Relaxed structures: F-43m ZnS(111)A on P-3m1 Ho2O2Se(0001)

4 cells of ZnS(111)A on 4 of Ho2O2Se(0001), with [01-1] along [11-20]; the film is strained by −0.2% and −0.2% in the plane and +0.2% along its normal. The learned potential PET-MAD placed the film on the substrate, for up to three pairs of terminations. DFT then relaxed up to 6 Å on each side of the interface, with the rest of the substrate held and the rest of the film rigid, and the same atoms of each slab alone.

The interface (24 Ho, 24 O, 32 S, 12 Se and 32 Zn atoms), relaxed in r2SCAN+rVV10:
124
Lattice="7.5793 0 0 -3.7897 6.5639 0 0 0 57.6" pbc="T T F"
O 0 2.188 6.822
O 3.79 2.188 6.822
O -1.895 5.47 6.822
O 1.895 5.47 6.822
Ho 1.894 1.093 7.397
Ho 5.683 1.093 7.397
Ho -0.001 4.375 7.397
Ho 3.788 4.375 7.397
Se -0.001 0.002 9.397
Se 3.789 0.002 9.397
Se -1.895 3.284 9.397
Se 1.894 3.284 9.397
Ho -0.004 2.187 11.396
Ho 3.786 2.187 11.396
Ho -1.899 5.468 11.396
Ho 1.891 5.468 11.396
O 1.895 1.094 11.978
O 5.685 1.094 11.978
O 0 4.376 11.978
O 3.79 4.376 11.978
O 0 2.188 13.67
O 3.79 2.188 13.67
O -1.895 5.47 13.67
O 1.895 5.47 13.67
Ho 1.895 1.094 14.231
Ho 5.685 1.094 14.231
Ho 0 4.376 14.231
Ho 3.79 4.376 14.231
Se 0 0 16.196
Se 3.79 0 16.196
Se -1.895 3.282 16.196
Se 1.895 3.282 16.196
Ho 0 2.188 18.161
Ho 3.79 2.188 18.161
Ho -1.895 5.47 18.161
Ho 1.895 5.47 18.161
O 1.895 1.094 18.722
O 5.685 1.094 18.722
O 0 4.376 18.722
O 3.79 4.376 18.722
O 0 2.188 20.414
O 3.79 2.188 20.414
O -1.895 5.47 20.414
O 1.895 5.47 20.414
Ho 1.895 1.096 20.977
Ho 5.685 1.094 20.973
Ho 0.002 4.375 20.977
Ho 3.788 4.375 20.977
Se -1.895 3.29 22.936
Se -3.782 6.559 22.936
Se -0.007 6.559 22.936
Se 1.895 3.282 22.963
Ho -0.042 2.163 24.927
Ho 3.832 2.163 24.926
Ho -1.895 5.469 24.874
Ho 1.895 5.519 24.927
O 5.685 1.094 25.283
O 1.895 1.071 25.45
O -0.019 4.387 25.45
O 3.809 4.387 25.45
Zn 1.895 1.191 27.491
Zn 0.085 4.326 27.491
Zn 3.706 4.326 27.491
S -0.132 2.111 27.888
S 3.922 2.111 27.888
S 1.895 5.621 27.888
S -1.895 5.469 27.977
Zn -0.005 2.183 30.21
Zn 3.796 2.183 30.21
Zn 1.895 5.474 30.21
Zn -1.894 5.468 30.332
S 3.8 0.004 31.028
S 7.57 0.004 31.028
S 1.896 3.28 31.003
S 5.685 3.269 31.028
Zn -1.894 3.28 33.345
Zn 1.896 3.28 33.345
Zn -3.789 6.562 33.345
Zn 0.001 6.562 33.345
S 1.896 1.092 34.128
S 5.685 1.092 34.128
S 0.001 4.374 34.128
S 3.79 4.374 34.128
Zn 1.896 1.092 36.452
Zn 5.685 1.092 36.452
Zn 0.001 4.374 36.452
Zn 3.79 4.374 36.452
S 0.001 2.186 37.234
S 3.79 2.186 37.234
S -1.894 5.468 37.234
S 1.896 5.468 37.234
Zn 0.001 2.186 39.559
Zn 3.79 2.186 39.559
Zn -1.894 5.468 39.559
Zn 1.896 5.468 39.559
S -1.894 3.28 40.341
S 1.896 3.28 40.341
S -3.789 6.562 40.341
S 0.001 6.562 40.341
Zn -1.894 3.28 42.665
Zn 1.896 3.28 42.665
Zn -3.789 6.562 42.665
Zn 0.001 6.562 42.665
S 1.896 1.092 43.447
S 5.685 1.092 43.447
S 0.001 4.374 43.447
S 3.79 4.374 43.447
Zn 1.894 1.093 45.806
Zn 5.683 1.193 45.764
Zn -0.088 4.325 45.766
Zn 3.876 4.325 45.765
S 1.894 5.471 46.187
S 0.003 2.183 46.658
S 3.784 2.184 46.655
S -1.895 5.474 46.655
Zn 1.904 5.474 48.357
Zn -0.107 2.248 49.062
Zn 3.893 2.247 49.063
Zn -1.896 5.351 49.062
S 1.893 3.393 49.675
S 0.099 6.506 49.672
S 3.691 6.507 49.68
S 5.683 3.282 49.974
Zn 1.888 5.463 50.729

The strained slab of F-43m ZnS(111)A alone (32 S and 32 Zn atoms), relaxed in r2SCAN+rVV10:
64
Lattice="7.5793 0 0 -3.7897 6.5639 0 0 0 36" pbc="T T F"
Zn 1.896 1.227 6.524
Zn 0.122 4.307 6.522
Zn 3.678 4.31 6.523
S -0.141 2.104 6.622
S 3.934 2.105 6.624
S 1.898 5.634 6.625
S -1.891 5.468 6.669
Zn -0.01 2.176 8.944
Zn 3.806 2.177 8.945
Zn 1.899 5.48 8.945
Zn -1.89 5.467 9.046
S 1.898 3.277 9.76
S 5.688 3.272 9.778
S 0.01 6.563 9.78
S 3.788 6.561 9.779
Zn -1.892 3.277 12.094
Zn 1.897 3.277 12.094
Zn -3.787 6.559 12.094
Zn 0.002 6.559 12.094
S 1.897 1.089 12.877
S 5.687 1.089 12.877
S 0.002 4.371 12.877
S 3.792 4.371 12.877
Zn 1.897 1.089 15.201
Zn 5.687 1.089 15.201
Zn 0.002 4.371 15.201
Zn 3.792 4.371 15.201
S 0.002 2.183 15.983
S 3.792 2.183 15.983
S -1.892 5.465 15.983
S 1.897 5.465 15.983
Zn 0.002 2.183 18.308
Zn 3.792 2.183 18.308
Zn -1.892 5.465 18.308
Zn 1.897 5.465 18.308
S -1.892 3.277 19.09
S 1.897 3.277 19.09
S -3.787 6.559 19.09
S 0.002 6.559 19.09
Zn -1.892 3.277 21.414
Zn 1.897 3.277 21.414
Zn -3.787 6.559 21.414
Zn 0.002 6.559 21.414
S 1.897 1.089 22.197
S 5.687 1.089 22.197
S 0.002 4.371 22.197
S 3.792 4.371 22.197
Zn 5.685 1.19 24.513
Zn -0.086 4.322 24.515
Zn 3.878 4.322 24.514
Zn 1.895 1.09 24.555
S 1.896 5.468 24.936
S 0.004 2.18 25.407
S 3.786 2.181 25.404
S -1.893 5.471 25.404
Zn 1.906 5.471 27.106
Zn -0.106 2.245 27.811
Zn 3.895 2.244 27.812
Zn -1.895 5.348 27.811
S 1.894 3.39 28.424
S 0.1 6.503 28.421
S 3.692 6.505 28.429
S 5.684 3.279 28.723
Zn 1.89 5.46 29.478

The interface (24 Ho, 24 O, 32 S, 12 Se and 32 Zn atoms), relaxed in r2SCAN+rVV10:
124
Lattice="7.5793 0 0 -3.7897 6.5639 0 0 0 60.48" pbc="T T F"
O 0 2.188 7.791
O 3.79 2.188 7.791
O -1.895 5.47 7.791
O 1.895 5.47 7.791
Ho 1.894 1.093 8.366
Ho 5.683 1.093 8.366
Ho -0.001 4.375 8.366
Ho 3.788 4.375 8.366
Se -0.001 0.002 10.366
Se 3.789 0.002 10.366
Se -1.895 3.284 10.366
Se 1.894 3.284 10.366
Ho -0.004 2.187 12.366
Ho 3.786 2.187 12.366
Ho -1.899 5.468 12.366
Ho 1.891 5.468 12.366
O 1.895 1.094 12.947
O 5.685 1.094 12.947
O 0 4.376 12.947
O 3.79 4.376 12.947
O 0 2.188 14.639
O 3.79 2.188 14.639
O -1.895 5.47 14.639
O 1.895 5.47 14.639
Ho 1.895 1.094 15.2
Ho 5.685 1.094 15.2
Ho 0 4.376 15.2
Ho 3.79 4.376 15.2
Se 0 0 17.165
Se 3.79 0 17.165
Se -1.895 3.282 17.165
Se 1.895 3.282 17.165
Ho 0 2.188 19.13
Ho 3.79 2.188 19.13
Ho -1.895 5.47 19.13
Ho 1.895 5.47 19.13
O 1.895 1.094 19.691
O 5.685 1.094 19.691
O 0 4.376 19.691
O 3.79 4.376 19.691
O 0 2.188 21.383
O 3.79 2.188 21.383
O -1.895 5.47 21.383
O 1.895 5.47 21.383
Ho 1.894 1.094 21.947
Ho 5.685 1.094 21.947
Ho 0 4.375 21.947
Ho 3.79 4.374 21.939
Se 1.922 3.295 23.9
Se 5.657 3.295 23.902
Se 3.79 6.524 23.907
Se 0 6.561 23.933
Ho -0.002 2.17 25.776
Ho 3.789 2.175 25.899
Ho -1.869 5.475 25.92
Ho 1.872 5.473 25.915
O 1.849 1.129 26.413
O 5.726 1.124 26.418
O 0.003 4.279 26.379
O 3.791 4.38 26.525
S -0.028 6.394 28.42
Zn 3.756 1.761 29.847
Zn -1.726 5.376 29.839
Zn 1.661 5.375 29.839
S 3.756 4.166 30.333
Zn -0.035 1.963 30.649
S 1.863 0.878 30.939
S 5.648 0.877 30.941
S -0.034 4.155 30.919
Zn 3.755 4.149 32.79
Zn 1.847 0.873 33.247
Zn 5.663 0.873 33.249
Zn -0.035 4.135 33.234
S 1.92 3.091 33.895
S 5.59 3.091 33.895
S -0.035 6.335 33.949
S 3.755 6.264 33.899
Zn 1.86 3.054 36.236
Zn 5.65 3.054 36.236
Zn -0.035 6.336 36.236
Zn 3.755 6.336 36.236
S -0.035 1.96 37.019
S 3.755 1.96 37.019
S -1.929 5.242 37.019
S 1.86 5.242 37.019
Zn -0.035 1.96 39.343
Zn 3.755 1.96 39.343
Zn -1.929 5.242 39.343
Zn 1.86 5.242 39.343
S 1.86 0.866 40.125
S 5.65 0.866 40.125
S -0.035 4.148 40.125
S 3.755 4.148 40.125
Zn 1.86 0.866 42.449
Zn 5.65 0.866 42.449
Zn -0.035 4.148 42.449
Zn 3.755 4.148 42.449
S 1.86 3.054 43.232
S 5.65 3.054 43.232
S -0.035 6.336 43.232
S 3.755 6.336 43.232
Zn 1.86 3.054 45.556
Zn 5.65 3.054 45.556
Zn -0.035 6.336 45.556
Zn 3.755 6.336 45.556
S -0.035 1.96 46.338
S 3.755 1.96 46.338
S -1.929 5.242 46.338
S 1.86 5.242 46.338
Zn -0.036 1.98 48.667
Zn 3.752 1.962 48.655
Zn -1.913 5.233 48.666
Zn 1.843 5.234 48.667
S 5.661 0.861 49.45
S -0.036 4.149 49.426
S 1.846 0.859 49.452
S 3.756 4.164 49.452
Zn 2.238 1.089 51.717
Zn 5.268 1.09 51.716
Zn 3.754 3.715 51.717
Zn -0.033 4.154 51.773
S 5.684 3.079 52.649
S 1.827 3.077 52.655
S -0.036 6.302 52.654

The strained slab of F-43m ZnS(111)A alone (32 S and 32 Zn atoms), relaxed in r2SCAN+rVV10:
64
Lattice="7.5793 0 0 -3.7897 6.5639 0 0 0 38.4" pbc="T T F"
S -0.041 6.302 7.053
Zn 3.749 1.658 8.497
Zn -1.704 5.341 8.496
Zn 1.621 5.34 8.496
S 3.748 4.113 8.972
Zn -0.042 1.924 9.39
S 1.855 0.83 9.619
S 5.642 0.829 9.62
S -0.041 4.114 9.619
Zn 3.749 4.11 11.435
Zn 1.843 0.835 11.926
Zn 5.655 0.835 11.927
Zn -0.041 4.097 11.927
S 1.92 3.054 12.567
S 5.578 3.054 12.567
S 3.749 6.222 12.567
S -0.041 6.298 12.627
Zn 1.856 3.013 14.907
Zn 5.645 3.013 14.907
Zn -0.039 6.295 14.907
Zn 3.75 6.295 14.907
S -0.039 1.919 15.69
S 3.75 1.919 15.69
S -1.934 5.201 15.69
S 1.856 5.201 15.69
Zn -0.039 1.919 18.014
Zn 3.75 1.919 18.014
Zn -1.934 5.201 18.014
Zn 1.856 5.201 18.014
S 1.856 0.825 18.796
S 5.645 0.825 18.796
S -0.039 4.107 18.796
S 3.75 4.107 18.796
Zn 1.856 0.825 21.12
Zn 5.645 0.825 21.12
Zn -0.039 4.107 21.12
Zn 3.75 4.107 21.12
S 1.856 3.013 21.903
S 5.645 3.013 21.903
S -0.039 6.295 21.903
S 3.75 6.295 21.903
Zn 1.856 3.013 24.227
Zn 5.645 3.013 24.227
Zn -0.039 6.295 24.227
Zn 3.75 6.295 24.227
S -0.039 1.919 25.009
S 3.75 1.919 25.009
S -1.934 5.201 25.009
S 1.856 5.201 25.009
Zn -0.04 1.939 27.338
Zn 3.748 1.921 27.326
Zn -1.918 5.193 27.337
Zn 1.839 5.193 27.338
S 1.842 0.818 28.123
S 5.656 0.82 28.121
S -0.04 4.109 28.097
S 3.751 4.123 28.123
Zn 2.234 1.049 30.388
Zn 5.263 1.05 30.387
Zn 3.75 3.675 30.388
Zn -0.037 4.113 30.444
S 1.823 3.036 31.326
S 5.68 3.038 31.32
S -0.041 6.261 31.325
